Relaxed structures: I4/mmm In(110) on Pbcm PbO(100)

7 cells of In(110) on 3 of PbO(100), with [3-31] along [01-1]; the film is strained by +4.3% and −3.2% in the plane and −0.5% along its normal. The learned potential PET-MAD placed the film on the substrate, for up to three pairs of terminations. DFT then relaxed up to 6 Å on each side of the interface, with the rest of the substrate held and the rest of the film rigid, and the same atoms of each slab alone.

The interface (In35O48Pb48), relaxed in r2SCAN+rVV10:
131
Lattice="4.724 5.5022 0 -9.448 5.5022 0 0 0 48" pbc="T T F"
Pb -1.169 2.788 7.462
Pb -8.255 5.42 7.46
Pb -3.531 5.42 7.46
Pb 1.193 5.42 7.46
Pb -5.893 8.29 7.462
Pb -1.169 8.29 7.462
O -3.53 3.232 8.025
O 1.194 3.232 8.025
O -5.893 4.978 8.024
O -1.169 4.978 8.024
O 3.555 4.978 8.024
O -3.53 8.734 8.025
O -1.167 2.225 9.617
O -8.256 5.987 9.615
O -3.532 5.987 9.615
O 1.192 5.987 9.615
O -5.891 7.727 9.617
O -1.167 7.727 9.617
Pb -3.528 2.67 10.183
Pb 1.196 2.67 10.183
Pb -5.891 5.541 10.179
Pb -1.167 5.541 10.179
Pb 3.557 5.541 10.179
Pb -3.528 8.172 10.183
Pb -1.181 2.809 13.391
Pb -8.267 5.444 13.391
Pb -3.543 5.444 13.391
Pb 1.181 5.444 13.391
Pb -5.905 8.311 13.391
Pb -1.181 8.311 13.391
O -3.543 3.254 13.961
O 1.181 3.254 13.961
O -5.905 4.999 13.961
O -1.181 4.999 13.961
O 3.543 4.999 13.961
O -3.543 8.756 13.961
O -1.181 2.248 15.552
O -8.267 6.005 15.552
O -3.543 6.005 15.552
O 1.181 6.005 15.552
O -5.905 7.75 15.552
O -1.181 7.751 15.552
Pb -3.543 2.693 16.122
Pb 1.181 2.693 16.122
Pb -5.905 5.56 16.122
Pb -1.181 5.56 16.122
Pb 3.543 5.56 16.122
Pb -3.543 8.195 16.122
Pb -1.181 2.809 19.306
Pb -8.267 5.444 19.306
Pb -3.543 5.444 19.306
Pb 1.181 5.444 19.306
Pb -5.905 8.311 19.306
Pb -1.181 8.311 19.306
O -3.543 3.254 19.876
O 1.181 3.254 19.876
O -5.905 4.999 19.876
O -1.181 4.999 19.876
O 3.543 4.999 19.876
O -3.543 8.756 19.876
O -1.181 2.248 21.467
O -8.267 6.005 21.467
O -3.543 6.005 21.467
O 1.181 6.005 21.467
O -5.905 7.75 21.467
O -1.181 7.751 21.467
Pb -3.543 2.693 22.037
Pb 1.181 2.693 22.037
Pb -5.905 5.56 22.037
Pb -1.181 5.56 22.037
Pb 3.543 5.56 22.037
Pb -3.543 8.195 22.037
Pb -1.198 2.835 25.207
Pb -8.255 5.475 25.209
Pb -3.559 5.468 25.217
Pb 1.172 5.469 25.212
Pb -5.903 8.341 25.213
Pb -1.176 8.342 25.217
O -3.549 3.286 25.791
O 1.173 3.286 25.763
O -5.911 5.021 25.797
O -1.192 5.02 25.762
O 3.541 5.023 25.761
O -3.543 8.792 25.762
O -1.188 2.269 27.367
O -8.271 6.042 27.368
O -3.552 6.043 27.371
O 1.173 6.011 27.376
O -5.908 7.802 27.379
O -1.183 7.768 27.372
Pb -3.549 2.693 27.947
Pb 1.162 2.734 27.922
Pb -1.205 5.573 27.923
Pb 3.556 5.578 27.918
Pb -3.526 8.238 27.923
Pb -5.906 5.617 27.953
In -1.349 3.246 31.336
In -4.718 4.075 31.323
In -8.048 4.907 31.333
In 2.14 2.51 31.379
In 2.627 5.653 31.365
In -0.672 6.437 31.366
In -3.992 7.204 31.359
In 0.031 1.311 33.666
In -3.375 2.106 33.696
In 0.673 4.438 33.686
In -2.673 5.222 33.69
In -6.024 6.033 33.698
In -1.998 8.405 33.692
In -5.333 9.194 33.685
In -1.661 1.661 36.238
In 2.388 4.019 36.238
In -0.986 4.805 36.238
In -4.361 5.591 36.238
In -7.735 6.377 36.238
In -0.311 7.949 36.238
In -3.686 8.735 36.238
In 0.365 2.834 38.561
In -3.01 3.62 38.561
In -6.384 4.406 38.561
In 4.414 5.192 38.561
In 1.039 5.978 38.561
In -2.335 6.764 38.561
In -5.709 7.551 38.561
In -1.66 1.659 40.884
In 2.389 4.017 40.884
In -0.985 4.803 40.884
In -4.359 5.589 40.884
In -7.734 6.375 40.884
In -0.31 7.948 40.884
In -3.684 8.734 40.884

The strained slab of I4/mmm In(110) alone (In35), relaxed in r2SCAN+rVV10:
35
Lattice="4.724 5.5022 0 -9.448 5.5022 0 0 0 22.4" pbc="T T F"
In -4.654 4.143 6.45
In 2.718 5.713 6.449
In -0.621 6.496 6.449
In 2.092 2.563 6.45
In -1.325 3.353 6.451
In -8.019 4.926 6.452
In -3.978 7.287 6.451
In 0.049 1.4 8.803
In -3.325 2.186 8.832
In 0.723 4.535 8.819
In -2.64 5.34 8.825
In -6.006 6.129 8.826
In -1.955 8.483 8.819
In -5.338 9.272 8.814
In 2.091 2.644 11.204
In -1.283 3.43 11.204
In -4.657 4.216 11.204
In -8.031 5.002 11.204
In 2.766 5.788 11.204
In -0.608 6.574 11.204
In -3.982 7.36 11.204
In 0.068 1.459 13.527
In -3.306 2.245 13.527
In 0.743 4.604 13.527
In -2.632 5.389 13.527
In -6.006 6.176 13.527
In -1.957 8.534 13.527
In -5.331 9.32 13.527
In 2.093 2.643 15.85
In -1.282 3.429 15.85
In -4.656 4.215 15.85
In -8.03 5 15.85
In 2.768 5.787 15.85
In -0.607 6.573 15.85
In -3.981 7.359 15.85
